Relaxed structures from a DFT study of an adlayer of CH3O on Si-terminated NbSi2(10-12)

They can include metastable forms and reference structures, such as a clean host or a free molecule. Learned potentials proposed many of the starting structures, and made any amorphous part.

A slab (C20H60Nb27O20Si60), relaxed in rev-vdW-DF2 with the first 45 atoms held:
187
Lattice="14.3393 0 0 -4.658 10.7008 0 0 0 25" pbc="T T F"
Si 10.837 1.617 6
Si 6.56 2.243 6.037
Si -0.275 5.184 6
Si 9.787 5.81 6.037
Si 2.952 8.751 6
Si -1.325 9.377 6.037
Si 13.782 0.504 6.487
Si 2.67 4.071 6.487
Si 5.897 7.638 6.487
Nb 8.364 0.541 6.881
Si 4.105 1.081 6.863
Nb 11.592 4.108 6.881
Si 7.332 4.648 6.863
Nb 0.479 7.674 6.881
Si 10.559 8.215 6.863
Nb 0.284 2.986 7.313
Nb 3.511 6.553 7.313
Nb 6.738 10.12 7.313
Nb 1.702 0.082 7.744
Nb 4.929 3.648 7.744
Nb 8.156 7.215 7.744
Si 9.119 3.031 7.763
Si -1.993 6.598 7.763
Si 1.234 10.165 7.763
Si 12.238 1.901 8.138
Si 1.126 5.468 8.138
Si 4.353 9.035 8.138
Si 6.803 2.023 8.588
Si 2.526 2.649 8.626
Si 10.03 5.59 8.588
Si 5.753 6.216 8.626
Si -1.082 9.157 8.588
Si 8.981 9.783 8.626
Si 9.748 0.911 9.076
Si -1.364 4.478 9.076
Si 1.863 8.045 9.076
Nb 4.331 0.947 9.47
Si 0.071 1.487 9.451
Nb 7.558 4.514 9.47
Si 3.298 5.054 9.451
Nb 10.785 8.081 9.47
Si 6.525 8.621 9.451
Nb 10.589 3.393 9.901
Nb -0.523 6.96 9.901
Nb 2.704 10.526 9.901
Nb 11.986 0.483 10.215
Nb 0.891 4.065 10.275
Nb 4.122 7.641 10.321
Si 5.1 3.427 10.357
Si 8.305 6.973 10.361
Si -2.82 10.567 10.381
Si 8.239 2.304 10.731
Si 11.423 5.852 10.702
Si 0.318 9.422 10.714
Si 2.635 2.404 11.238
Si 12.811 2.971 11.237
Si 5.988 5.958 11.206
Si 9.216 9.585 11.241
Si 4.971 10.211 11.241
Si 1.739 6.647 11.257
Si 8.99 4.874 11.642
Si 5.749 1.241 11.685
Si -2.209 8.504 11.684
Si -0.732 5.409 12.009
Nb 6.807 8.475 11.955
Si 10.396 1.821 12.074
Nb 3.553 5 12.056
Nb 0.213 1.305 12.184
Si 2.438 9.082 12.157
Nb 3.412 0.206 12.419
Nb 6.714 3.709 12.522
Nb 9.764 7.354 12.482
Si 12.181 0.209 12.747
Si 0.862 3.712 12.808
Nb 11.24 4.31 12.829
Nb 0.056 7.924 12.85
Nb 7.994 0.841 12.853
Si 4.324 2.747 13.043
Si 4.54 8.242 13.049
Si -2.268 6.69 13.303
O 4.257 6.583 13.578
Si 7.309 6.226 13.671
Si 1.917 5.168 14.187
Si 0.641 10.049 14.16
O 8.957 6.449 14.306
O 9.769 8.948 14.281
Si -3.847 10.55 14.328
O 5.435 2.913 14.406
Si 8.323 3.697 14.428
O 12.714 3.672 14.434
O 2.533 0.015 14.483
O 6.625 0.367 14.534
Si -0.678 2.174 14.535
O 1.116 6.676 14.514
H 7.767 8.414 14.544
O -1.435 7.482 14.574
O 9.153 0.092 14.651
O 10 3.924 14.765
C 4.06 6.505 14.973
C 8.504 9.073 15.007
H 8.101 10.086 14.955
H 2.39 2.019 15.065
H -0.388 5.18 15.06
H 3.995 1.237 15.231
H 10.661 1.342 15.245
O 6.578 6.171 15.203
H 3.085 6.916 15.235
Si 4.584 9.208 15.208
H 4.206 5.486 15.294
C 2.923 1.102 15.357
C -1.28 4.663 15.408
C 9.647 1.072 15.546
O 12.549 1.346 15.54
H 8.975 1.924 15.484
H 3.902 3.693 15.535
H -2.099 5.378 15.486
H 10.572 6.12 15.473
H 4.821 7.096 15.495
C 4.968 3.478 15.63
C 9.519 6.386 15.6
H -3.1 8.098 15.611
H 7.106 1.978 15.656
O 0.438 2.693 15.669
C 6.716 0.985 15.813
O 2.137 4.646 15.782
C -2.038 7.939 15.78
O 0.106 9.848 15.781
H 5.549 4.372 15.863
C 0.88 7.03 15.89
H 0.319 7.951 15.892
O 0.549 0.013 16.024
H 11.428 3.116 15.967
O 7.768 3.812 16.025
H -1.573 8.882 16.045
C 10.515 3.675 16.09
H 9.467 7.344 16.12
H 8.643 8.831 16.067
O 5.973 9.179 16.136
H 9.008 5.636 16.204
H 5.731 1.091 16.259
H 2.699 0.861 16.401
H -1.104 4.229 16.4
H 0.335 6.242 16.425
H 1.829 7.214 16.395
O 3.345 9.084 16.351
H 7.347 0.385 16.476
H 5.091 2.756 16.452
H 9.607 0.708 16.584
H 10.707 4.609 16.629
C 6.762 6.484 16.552
H -1.893 7.194 16.587
H 9.824 3.09 16.688
H 7.386 7.369 16.703
C 12.457 1.409 16.946
C 0.767 2.642 17.023
C 2.626 5.002 17.049
H 3.299 5.872 17.039
H 5.777 6.685 17.017
H 1.858 2.678 17.131
H 7.202 5.646 17.103
H 11.415 1.236 17.244
H 10.259 8.956 17.175
C 0.234 9.926 17.173
C -3.746 10.009 17.177
H 13.077 0.631 17.41
H 12.748 2.384 17.363
C 7.747 3.424 17.375
H -2.656 10.005 17.358
H 0.424 1.732 17.518
H 8.07 2.378 17.523
H 3.196 4.158 17.477
C 6.252 9.367 17.51
H 1.277 9.941 17.509
H 4.392 0.133 17.57
H 0.352 3.514 17.569
H -0.263 9.053 17.642
H 7.321 9.594 17.616
H 1.796 5.229 17.739
C 3.391 8.586 17.674
H 6.718 3.512 17.767
H 4.117 7.765 17.794
H 2.4 8.194 17.949
H 8.401 4.073 17.986
H 5.682 10.201 17.952
H 6.04 8.465 18.104
H -4.214 10.49 18.057
H 3.647 9.383 18.395

A slab (C20H60Nb27O20Si60), relaxed in rev-vdW-DF2 with the first 45 atoms held:
187
Lattice="14.3393 0 0 -4.658 10.7008 0 0 0 25" pbc="T T F"
Si 10.837 1.617 6
Si 6.56 2.243 6.037
Si -0.275 5.184 6
Si 9.787 5.81 6.037
Si 2.952 8.751 6
Si -1.325 9.377 6.037
Si 13.782 0.504 6.487
Si 2.67 4.071 6.487
Si 5.897 7.638 6.487
Nb 8.364 0.541 6.881
Si 4.105 1.081 6.863
Nb 11.592 4.108 6.881
Si 7.332 4.648 6.863
Nb 0.479 7.674 6.881
Si 10.559 8.215 6.863
Nb 0.284 2.986 7.313
Nb 3.511 6.553 7.313
Nb 6.738 10.12 7.313
Nb 1.702 0.082 7.744
Nb 4.929 3.648 7.744
Nb 8.156 7.215 7.744
Si 9.119 3.031 7.763
Si -1.993 6.598 7.763
Si 1.234 10.165 7.763
Si 12.238 1.901 8.138
Si 1.126 5.468 8.138
Si 4.353 9.035 8.138
Si 6.803 2.023 8.588
Si 2.526 2.649 8.626
Si 10.03 5.59 8.588
Si 5.753 6.216 8.626
Si -1.082 9.157 8.588
Si 8.981 9.783 8.626
Si 9.748 0.911 9.076
Si -1.364 4.478 9.076
Si 1.863 8.045 9.076
Nb 4.331 0.947 9.47
Si 0.071 1.487 9.451
Nb 7.558 4.514 9.47
Si 3.298 5.054 9.451
Nb 10.785 8.081 9.47
Si 6.525 8.621 9.451
Nb 10.589 3.393 9.901
Nb -0.523 6.96 9.901
Nb 2.704 10.526 9.901
Nb 11.986 0.462 10.234
Si 5.106 3.417 10.336
Nb 0.914 4.034 10.277
Nb 4.09 7.647 10.284
Si 8.316 6.981 10.378
Si -2.817 10.575 10.393
Si 8.22 2.314 10.693
Si 11.439 5.855 10.689
Si 0.36 9.414 10.725
Si 12.858 2.978 11.209
Si 5.988 6.016 11.17
Si 1.735 6.62 11.249
Si 4.951 10.176 11.238
Si 2.705 2.411 11.322
Si 9.196 9.587 11.284
Si -2.161 8.475 11.631
Si 5.731 1.304 11.719
Si 9.006 4.893 11.677
Nb 3.575 4.961 11.999
Si -0.677 5.376 12.029
Si 10.364 1.839 12.063
Nb 6.72 8.458 12.088
Si 2.483 9.052 12.119
Nb 0.278 1.338 12.206
Nb 3.435 0.164 12.416
Nb 6.636 3.804 12.393
Nb 9.802 7.342 12.449
Si 12.217 0.392 12.777
Nb 7.987 0.885 12.814
Nb 11.299 4.306 12.801
Si 4.39 7.36 12.844
Nb 0.072 7.896 12.835
Si 1.058 3.868 12.856
Si 4.363 2.722 13.251
Si -2.241 6.695 13.269
O 6.474 5.291 14.109
Si 7.237 6.835 14.129
Si 0.787 9.972 14.122
Si 8.457 3.413 14.2
Si 2.317 5.464 14.16
Si 5.697 9.451 14.215
O 8.909 6.445 14.295
O 9.985 8.952 14.258
Si -3.734 10.562 14.286
O 9.269 0.079 14.418
O -1.546 3.695 14.387
H 7.977 8.708 14.411
O -2.041 10.38 14.445
O 6.701 0.348 14.546
Si -0.495 2.278 14.558
O 1.203 6.716 14.587
O -1.474 7.511 14.563
O 4.444 8.226 14.577
O 10.077 3.866 14.658
H 4.656 4.603 14.701
O 4.944 2.526 14.865
H -0.404 5.272 14.969
C 8.757 9.177 14.989
H 8.474 10.232 15.035
H 10.687 1.412 15.114
C 5.435 5.231 15.093
H 2.466 8.439 15.105
H 4.139 0.748 15.216
C -1.253 4.709 15.346
H 10.601 6.108 15.341
H 5.025 6.224 15.276
C 3.095 0.585 15.445
C 9.699 1.031 15.381
H 2.562 1.54 15.365
H 8.949 1.819 15.363
H -2.117 5.367 15.444
O 12.747 1.476 15.593
O 0.694 2.896 15.602
C 9.557 6.338 15.556
C 3.446 8.423 15.582
O 2.719 4.987 15.732
H -3.079 8.201 15.654
O 0.449 9.436 15.734
O 6.373 9.691 15.742
H 7.022 1.932 15.753
O 7.813 3.703 15.805
O 6.956 7.178 15.766
C -2.046 7.904 15.807
C 6.81 0.878 15.859
H 11.521 3.095 15.877
O 0.693 0.15 15.979
C 10.577 3.605 15.987
H 5.858 4.827 16.01
C 0.842 6.774 15.984
H 8.804 8.791 16.008
H 3.461 3.165 16.136
H 9.1 5.536 16.13
H -0.089 7.3 16.067
H 9.506 7.266 16.13
H 3.631 9.375 16.084
C 4.463 2.746 16.169
H -1.469 8.747 16.181
H -1.039 4.29 16.339
H 3.52 7.611 16.313
H 7.588 0.351 16.429
H 9.681 0.629 16.4
H 5.875 0.785 16.397
H 0.743 5.769 16.399
H 2.981 0.172 16.452
H -2.005 7.071 16.536
H 1.599 7.318 16.549
H 9.907 2.968 16.551
H 10.705 4.535 16.552
H 5.127 3.43 16.707
H 4.439 1.821 16.768
C 12.527 1.416 16.982
C 0.9 2.869 16.991
C 3.124 5.318 17.039
H 7.419 5.557 16.985
C 7.075 6.588 17.03
H 4.041 5.928 17.052
H 5.46 8.43 17.131
C 6.065 9.34 17.058
C 0.583 9.518 17.129
H 11.477 1.15 17.16
H 1.972 2.742 17.201
C 7.882 3.386 17.18
H -2.93 9.505 17.233
C -3.785 10.196 17.206
H 8.229 2.356 17.374
H 13.145 0.643 17.457
H 0.377 2.05 17.49
H 12.708 2.377 17.496
H 0.581 3.822 17.462
H 1.636 9.498 17.461
H 9.659 9.613 17.5
H 0.114 10.431 17.547
H 6.877 3.476 17.628
H 3.345 4.396 17.597
H 2.346 5.851 17.605
H 6.1 6.588 17.555
H 0.072 8.659 17.602
H 6.998 9.185 17.626
H 5.505 10.147 17.578
H 8.554 4.069 17.731
H 7.785 7.16 17.659
H 1.048 0.248 17.997

A slab (C21H63Nb27O21Si60), relaxed in rev-vdW-DF2 with the first 45 atoms held:
192
Lattice="14.3393 0 0 -4.658 10.7008 0 0 0 25" pbc="T T F"
Si 10.837 1.617 6
Si 6.56 2.243 6.037
Si -0.275 5.184 6
Si 9.787 5.81 6.037
Si 2.952 8.751 6
Si -1.325 9.377 6.037
Si 13.782 0.504 6.487
Si 2.67 4.071 6.487
Si 5.897 7.638 6.487
Nb 8.364 0.541 6.881
Si 4.105 1.081 6.863
Nb 11.592 4.108 6.881
Si 7.332 4.648 6.863
Nb 0.479 7.674 6.881
Si 10.559 8.215 6.863
Nb 0.284 2.986 7.313
Nb 3.511 6.553 7.313
Nb 6.738 10.12 7.313
Nb 1.702 0.082 7.744
Nb 4.929 3.648 7.744
Nb 8.156 7.215 7.744
Si 9.119 3.031 7.763
Si -1.993 6.598 7.763
Si 1.234 10.165 7.763
Si 12.238 1.901 8.138
Si 1.126 5.468 8.138
Si 4.353 9.035 8.138
Si 6.803 2.023 8.588
Si 2.526 2.649 8.626
Si 10.03 5.59 8.588
Si 5.753 6.216 8.626
Si -1.082 9.157 8.588
Si 8.981 9.783 8.626
Si 9.748 0.911 9.076
Si -1.364 4.478 9.076
Si 1.863 8.045 9.076
Nb 4.331 0.947 9.47
Si 0.071 1.487 9.451
Nb 7.558 4.514 9.47
Si 3.298 5.054 9.451
Nb 10.785 8.081 9.47
Si 6.525 8.621 9.451
Nb 10.589 3.393 9.901
Nb -0.523 6.96 9.901
Nb 2.704 10.526 9.901
Nb 0.865 4.043 10.22
Nb 11.994 0.488 10.258
Nb 4.13 7.617 10.299
Si 5.072 3.427 10.384
Si 8.307 6.947 10.356
Si -2.757 10.517 10.395
Si 8.214 2.299 10.736
Si 11.431 5.889 10.711
Si 0.318 9.441 10.792
Si 1.716 6.573 11.147
Si 2.703 2.375 11.176
Si 12.841 3.04 11.201
Si 5.997 5.947 11.294
Si 9.257 9.611 11.25
Si 4.957 10.146 11.251
Si 8.976 4.864 11.637
Si 5.736 1.259 11.711
Si -2.132 8.415 11.718
Nb 0.297 1.371 12.027
Si -0.753 5.437 12.011
Nb 6.793 8.455 12.021
Si 2.487 9.061 12.046
Si 10.417 1.867 12.136
Nb 3.442 4.912 12.113
Nb 9.883 7.393 12.399
Nb 3.459 0.19 12.537
Nb 6.668 3.707 12.506
Si 12.259 0.103 12.741
Si 1.142 3.841 12.709
Nb 11.228 4.438 12.836
Nb 7.994 0.82 12.854
Si 4.173 7.416 12.854
Nb 0.119 7.825 12.857
Si 4.212 2.644 13.207
O 7.988 7.092 13.625
Si 12.775 2.251 13.734
O 1.42 0.274 13.767
Si 5.251 9.115 14.044
Si 7.211 5.574 14.136
Si 8.483 3.01 14.28
O 5.445 3.185 14.314
Si -2.893 6.754 14.332
O 1.407 6.797 14.268
H 1.069 8.873 14.346
H 1.964 2.174 14.364
O -1.647 3.858 14.382
O 4.588 10.655 14.446
O 5.75 6.276 14.541
H 8.103 8.903 14.532
Si -3.736 9.418 14.506
O 9.989 3.841 14.58
H 10.393 1.64 14.733
H -0.107 5.172 14.72
O -1.251 7.148 14.661
H 2.716 8.359 14.711
C 1.521 1.295 14.818
Si 2.529 5.399 14.755
C 8.106 7.866 14.847
C 1.67 8.054 14.858
O 6.333 0.346 15.056
C 10.184 0.704 15.247
H 0.515 1.491 15.189
H 0.182 3.487 15.227
C -0.559 4.285 15.172
Si 4.626 0.049 15.286
H 11.128 0.165 15.332
O 12.751 1.585 15.308
H 9.016 7.552 15.357
O 2.318 3.877 15.521
H 7.232 7.703 15.465
O 9.412 10.079 15.489
H 2.185 0.944 15.598
C 5.517 3.283 15.731
O 7.926 5.381 15.672
C 5.031 6.26 15.731
H 4.266 7.033 15.668
O 5.652 8.777 15.661
O -2.55 9.341 15.727
O 8.13 2.582 15.867
C 10.435 3.917 15.938
H 4.547 5.289 15.868
O 10.764 6.627 15.884
H 1.379 8.092 15.895
H 6.203 4.09 15.984
H 11.417 4.377 15.951
C -0.85 7.011 16.041
H 8.079 0.444 16.126
H 5.908 2.355 16.132
H 4.51 3.464 16.114
H 0.207 6.756 16.093
C 7.077 0.069 16.245
H 9.769 0.891 16.242
H -0.902 4.516 16.188
O 3.982 1.254 16.313
O 2.355 6.201 16.324
H 10.494 2.917 16.375
H 2.464 9.694 16.437
H 9.742 4.54 16.49
H -1.393 6.193 16.507
H -1.066 7.947 16.539
O 0.098 9.595 16.548
H 7.647 9.807 16.5
H 5.639 6.465 16.613
C 12.806 1.946 16.66
C 8.729 9.712 16.66
C 1.887 3.598 16.845
H 1.467 2.583 16.872
H 12.589 3.001 16.86
C 7.731 5.774 17.011
H 8.932 8.679 16.98
C 5.204 9.015 16.968
H 1.44 0.104 17.092
H 6.626 0.559 17.122
H -0.531 1.728 17.074
H 7.542 6.854 17.125
H 4.109 8.959 17.061
C -2.771 9.8 17.058
H 12.073 1.348 17.232
H 1.12 4.306 17.194
C 8.156 2.659 17.261
C 10.898 6.665 17.284
H 5.53 10 17.346
H 6.9 5.221 17.484
H 9.015 10.368 17.495
H 8.702 3.526 17.648
H 2.726 3.626 17.552
H 8.635 5.544 17.59
C 2.918 6.176 17.603
H -2.623 7.303 17.63
H 5.638 8.251 17.638
H -3.426 9.13 17.625
H -1.801 9.845 17.554
C 4.125 1.43 17.704
H 8.635 1.756 17.688
H 7.129 2.7 17.665
H 3.739 5.445 17.73
H 11.07 5.649 17.693
H 9.966 7.049 17.726
H 0.892 8.097 17.731
C 0.501 9.131 17.801
H 4.579 2.417 17.917
H 3.321 7.172 17.866
H 4.754 0.671 18.184
H 3.136 1.409 18.195
H 1.295 9.74 18.268
H 2.145 5.924 18.354
H -0.348 9.099 18.514

A slab (C21H63Nb27O21Si60), relaxed in rev-vdW-DF2 with the first 45 atoms held:
192
Lattice="14.3393 0 0 -4.658 10.7008 0 0 0 25" pbc="T T F"
Si 10.837 1.617 6
Si 6.56 2.243 6.037
Si -0.275 5.184 6
Si 9.787 5.81 6.037
Si 2.952 8.751 6
Si -1.325 9.377 6.037
Si 13.782 0.504 6.487
Si 2.67 4.071 6.487
Si 5.897 7.638 6.487
Nb 8.364 0.541 6.881
Si 4.105 1.081 6.863
Nb 11.592 4.108 6.881
Si 7.332 4.648 6.863
Nb 0.479 7.674 6.881
Si 10.559 8.215 6.863
Nb 0.284 2.986 7.313
Nb 3.511 6.553 7.313
Nb 6.738 10.12 7.313
Nb 1.702 0.082 7.744
Nb 4.929 3.648 7.744
Nb 8.156 7.215 7.744
Si 9.119 3.031 7.763
Si -1.993 6.598 7.763
Si 1.234 10.165 7.763
Si 12.238 1.901 8.138
Si 1.126 5.468 8.138
Si 4.353 9.035 8.138
Si 6.803 2.023 8.588
Si 2.526 2.649 8.626
Si 10.03 5.59 8.588
Si 5.753 6.216 8.626
Si -1.082 9.157 8.588
Si 8.981 9.783 8.626
Si 9.748 0.911 9.076
Si -1.364 4.478 9.076
Si 1.863 8.045 9.076
Nb 4.331 0.947 9.47
Si 0.071 1.487 9.451
Nb 7.558 4.514 9.47
Si 3.298 5.054 9.451
Nb 10.785 8.081 9.47
Si 6.525 8.621 9.451
Nb 10.589 3.393 9.901
Nb -0.523 6.96 9.901
Nb 2.704 10.526 9.901
Nb 0.868 4.056 10.218
Nb 11.998 0.478 10.275
Nb 4.128 7.625 10.305
Si 5.1 3.426 10.375
Si 8.318 6.963 10.355
Si -2.758 10.507 10.39
Si 11.425 5.874 10.727
Si 8.217 2.305 10.754
Si 0.322 9.428 10.763
Si 2.702 2.387 11.153
Si 12.832 3.006 11.24
Si 1.711 6.582 11.156
Si 4.931 10.164 11.247
Si 6.001 5.969 11.325
Si 9.243 9.644 11.296
Si 8.953 4.882 11.648
Si 5.749 1.234 11.673
Si -2.128 8.412 11.707
Si 10.368 1.885 12.044
Si -0.762 5.437 12.047
Nb 6.765 8.467 12.029
Nb 0.365 1.385 12.057
Nb 3.493 4.935 12.065
Si 2.469 9.087 12.067
Nb 9.895 7.404 12.397
Nb 3.486 0.199 12.498
Nb 6.69 3.682 12.575
Si 1.152 3.869 12.703
Si 12.099 0.2 12.805
Nb 7.95 0.821 12.87
Nb 11.168 4.405 12.857
Si 4.197 7.485 12.884
Nb 0.115 7.858 12.857
Si 4.268 2.683 13.078
O 7.91 7.142 13.593
O 1.593 0.336 13.814
Si 13.082 1.911 14.032
Si 6.877 5.777 13.989
Si 5.334 9.173 14.118
O 12.543 3.525 14.286
Si -2.817 6.619 14.304
O 1.443 6.82 14.252
O 9.237 0.004 14.409
H 2.105 2.263 14.399
O 5.419 2.857 14.379
H 1.016 8.857 14.442
H 10.27 1.769 14.489
Si 2.639 5.511 14.514
H 8.278 8.927 14.463
Si -3.573 9.417 14.493
H -0.445 5.045 14.565
O -1.205 7.173 14.64
H 2.712 8.406 14.716
Si 8.237 3.578 14.766
O 9.945 3.788 14.822
C 8.204 7.896 14.789
C 1.773 1.335 14.867
C 1.686 8.057 14.885
O 6.531 0.32 15.026
O 5.792 6.519 15.017
C 10.092 0.911 15.135
C -0.879 4.213 15.124
H 4.879 4.727 15.065
H 9.133 7.503 15.208
Si 4.818 0.171 15.318
H 11.047 0.442 15.37
H 0.811 1.492 15.362
H -0.06 3.549 15.406
C 5.031 3.719 15.447
O 1.889 4.248 15.394
O 9.525 10.098 15.4
O 7.929 5.197 15.46
H 7.382 7.83 15.488
H 2.526 0.993 15.569
O 12.913 1.511 15.685
O 5.784 9.015 15.746
O -2.492 9.284 15.801
H 11.33 2.743 15.949
H 4.108 3.357 15.89
O 3.278 6.281 15.886
H 0.277 6.485 15.908
O 10.857 6.495 15.893
H 1.416 8.045 15.933
H -1.399 4.56 16.02
C -0.703 6.958 15.972
H 9.598 1.238 16.052
C 10.62 3.552 16.073
C 7.23 0.027 16.238
H 8.203 0.485 16.228
O 7.881 2.704 16.159
H 5.83 3.694 16.194
O 4.356 1.403 16.398
H 11.134 4.466 16.366
C 5.749 6.54 16.433
H 2.685 9.646 16.377
H -1.334 6.267 16.517
H -0.669 7.927 16.458
O 0.215 9.649 16.544
H 7.815 9.738 16.467
C 8.901 9.684 16.594
H 4.906 7.14 16.733
H 1.872 2.783 16.828
H 9.916 3.259 16.85
C 1.912 3.881 16.756
H 5.623 5.531 16.85
C 8.35 5.558 16.799
H 8.477 6.635 16.859
H 6.639 7 16.864
H 9.178 8.66 16.886
H 1.354 0.125 16.993
C 13.2 1.922 16.996
H 9.306 5.09 17.001
C -2.642 9.957 17.049
H 6.687 0.431 17.097
C 5.445 9.406 17.054
H 13.003 2.988 17.186
C 2.782 6.601 17.16
H 5.656 10.471 17.244
H -0.083 1.729 17.263
H 2.829 4.205 17.268
H 1.044 4.29 17.308
H 1.722 6.343 17.309
C 11.067 6.774 17.259
H 2.885 7.686 17.346
H 4.387 9.218 17.294
H -2.508 7.532 17.431
H -1.66 10.303 17.363
H 9.181 10.328 17.437
H 7.601 5.235 17.527
C 7.79 2.746 17.566
H 12.565 1.342 17.689
H 10.134 7.131 17.725
C 4.436 1.681 17.77
H 11.365 5.854 17.808
H 6.056 8.821 17.764
H -3.043 9.285 17.825
H 4.545 2.774 17.911
H 6.807 3.129 17.889
H 3.364 6.082 17.947
C 0.449 9.368 17.895
H 7.901 1.726 17.966
H 8.565 3.365 18.047
H 0.367 8.276 18.062
H 1.459 9.666 18.234
H 5.29 1.2 18.273
H 3.512 1.377 18.299
H -0.282 9.843 18.574

A slab (C21H63Nb27O21Si60), relaxed in rev-vdW-DF2 with the first 45 atoms held:
192
Lattice="14.3393 0 0 -4.658 10.7008 0 0 0 25" pbc="T T F"
Si 10.837 1.617 6
Si 6.56 2.243 6.037
Si -0.275 5.184 6
Si 9.787 5.81 6.037
Si 2.952 8.751 6
Si -1.325 9.377 6.037
Si 13.782 0.504 6.487
Si 2.67 4.071 6.487
Si 5.897 7.638 6.487
Nb 8.364 0.541 6.881
Si 4.105 1.081 6.863
Nb 11.592 4.108 6.881
Si 7.332 4.648 6.863
Nb 0.479 7.674 6.881
Si 10.559 8.215 6.863
Nb 0.284 2.986 7.313
Nb 3.511 6.553 7.313
Nb 6.738 10.12 7.313
Nb 1.702 0.082 7.744
Nb 4.929 3.648 7.744
Nb 8.156 7.215 7.744
Si 9.119 3.031 7.763
Si -1.993 6.598 7.763
Si 1.234 10.165 7.763
Si 12.238 1.901 8.138
Si 1.126 5.468 8.138
Si 4.353 9.035 8.138
Si 6.803 2.023 8.588
Si 2.526 2.649 8.626
Si 10.03 5.59 8.588
Si 5.753 6.216 8.626
Si -1.082 9.157 8.588
Si 8.981 9.783 8.626
Si 9.748 0.911 9.076
Si -1.364 4.478 9.076
Si 1.863 8.045 9.076
Nb 4.331 0.947 9.47
Si 0.071 1.487 9.451
Nb 7.558 4.514 9.47
Si 3.298 5.054 9.451
Nb 10.785 8.081 9.47
Si 6.525 8.621 9.451
Nb 10.589 3.393 9.901
Nb -0.523 6.96 9.901
Nb 2.704 10.526 9.901
Nb 0.865 4.043 10.22
Nb 11.994 0.488 10.258
Nb 4.13 7.617 10.297
Si 5.072 3.427 10.385
Si 8.307 6.947 10.356
Si -2.757 10.516 10.395
Si 8.215 2.299 10.736
Si 11.431 5.889 10.712
Si 0.318 9.441 10.792
Si 1.716 6.573 11.146
Si 2.703 2.375 11.176
Si 12.841 3.04 11.201
Si 9.257 9.61 11.25
Si 5.996 5.947 11.295
Si 4.957 10.146 11.25
Si 8.976 4.863 11.638
Si 5.736 1.26 11.71
Si -2.132 8.414 11.719
Nb 0.297 1.37 12.026
Si -0.753 5.437 12.011
Nb 6.793 8.455 12.022
Si 2.488 9.059 12.046
Si 10.417 1.867 12.134
Nb 3.442 4.911 12.114
Nb 9.881 7.394 12.401
Nb 3.46 0.189 12.536
Nb 6.669 3.706 12.506
Si 12.26 0.105 12.741
Si 1.139 3.843 12.709
Nb 11.229 4.436 12.836
Nb 7.994 0.82 12.854
Si 4.175 7.413 12.852
Nb 0.119 7.824 12.858
Si 4.212 2.643 13.206
O 7.984 7.09 13.628
Si 12.78 2.254 13.735
O 1.419 0.269 13.763
Si 5.249 9.114 14.042
Si 7.207 5.572 14.14
Si 8.486 3.01 14.279
O 5.448 3.181 14.311
Si -2.894 6.753 14.331
O 1.408 6.792 14.266
H 1.077 8.868 14.35
H 1.958 2.171 14.354
O -1.642 3.86 14.383
O 4.594 10.658 14.442
H 8.095 8.901 14.537
Si -3.74 9.415 14.502
O 9.992 3.841 14.581
O 5.746 6.267 14.551
H 10.403 1.64 14.726
H -0.102 5.174 14.725
O -1.253 7.147 14.659
H 2.722 8.348 14.712
C 1.525 1.29 14.813
Si 2.527 5.386 14.754
C 8.1 7.864 14.851
C 1.675 8.046 14.86
O 6.34 0.345 15.05
C 10.192 0.705 15.241
H 0.522 1.482 15.194
H 0.186 3.489 15.233
C -0.554 4.287 15.176
Si 4.632 0.049 15.282
H 11.135 0.163 15.327
O 12.758 1.588 15.31
H 9.012 7.551 15.36
O 2.332 3.86 15.518
H 7.227 7.699 15.47
O 9.408 10.077 15.484
H 2.199 0.943 15.585
C 5.522 3.282 15.727
O 7.929 5.379 15.674
C 5.026 6.258 15.742
H 4.257 7.027 15.672
O 5.646 8.776 15.659
O -2.554 9.338 15.722
O 8.135 2.578 15.865
C 10.438 3.916 15.939
H 4.546 5.287 15.889
O 10.762 6.625 15.882
H 1.386 8.082 15.898
H 6.207 4.09 15.978
H 11.419 4.377 15.951
C -0.853 7.013 16.04
H 8.088 0.437 16.117
H 5.916 2.355 16.129
H 4.515 3.462 16.111
H 0.204 6.758 16.092
C 7.085 0.064 16.237
H 9.777 0.895 16.236
H -0.899 4.519 16.192
O 3.991 1.253 16.315
O 2.34 6.183 16.323
H 10.499 2.915 16.375
H 2.471 9.688 16.426
H 9.744 4.537 16.491
H -1.396 6.195 16.507
H -1.07 7.95 16.535
O 0.106 9.592 16.541
H 7.646 9.807 16.503
H 5.633 6.475 16.622
C 12.813 1.95 16.662
C 8.729 9.713 16.659
C 1.906 3.577 16.844
H 1.506 2.554 16.873
H 12.591 3.004 16.862
C 7.729 5.767 17.014
H 8.934 8.681 16.981
C 5.196 9.011 16.966
H 1.439 0.107 17.082
H 6.638 0.551 17.115
H -0.523 1.737 17.074
H 7.541 6.848 17.131
H 4.104 8.917 17.063
C -2.77 9.804 17.052
H 12.083 1.348 17.235
H 1.127 4.271 17.191
C 8.16 2.653 17.26
C 10.894 6.667 17.282
H 5.488 10.01 17.335
H 6.896 5.214 17.482
H -1.799 9.853 17.543
H 9.018 10.371 17.492
H 8.707 3.518 17.649
H 2.745 3.623 17.55
H 8.631 5.534 17.596
C 2.893 6.173 17.607
H -2.629 7.309 17.627
H 5.659 8.268 17.64
H -3.422 9.136 17.624
C 4.151 1.429 17.704
H 8.636 1.748 17.686
H 7.132 2.696 17.663
H 3.729 5.462 17.742
H 11.068 5.653 17.694
H 9.96 7.049 17.721
H 0.826 8.082 17.752
C 0.494 9.138 17.803
H 4.573 2.431 17.912
H 3.27 7.179 17.87
H 4.816 0.694 18.171
H 3.172 1.373 18.213
H 1.327 9.713 18.246
H 2.12 5.906 18.352
H -0.346 9.169 18.526
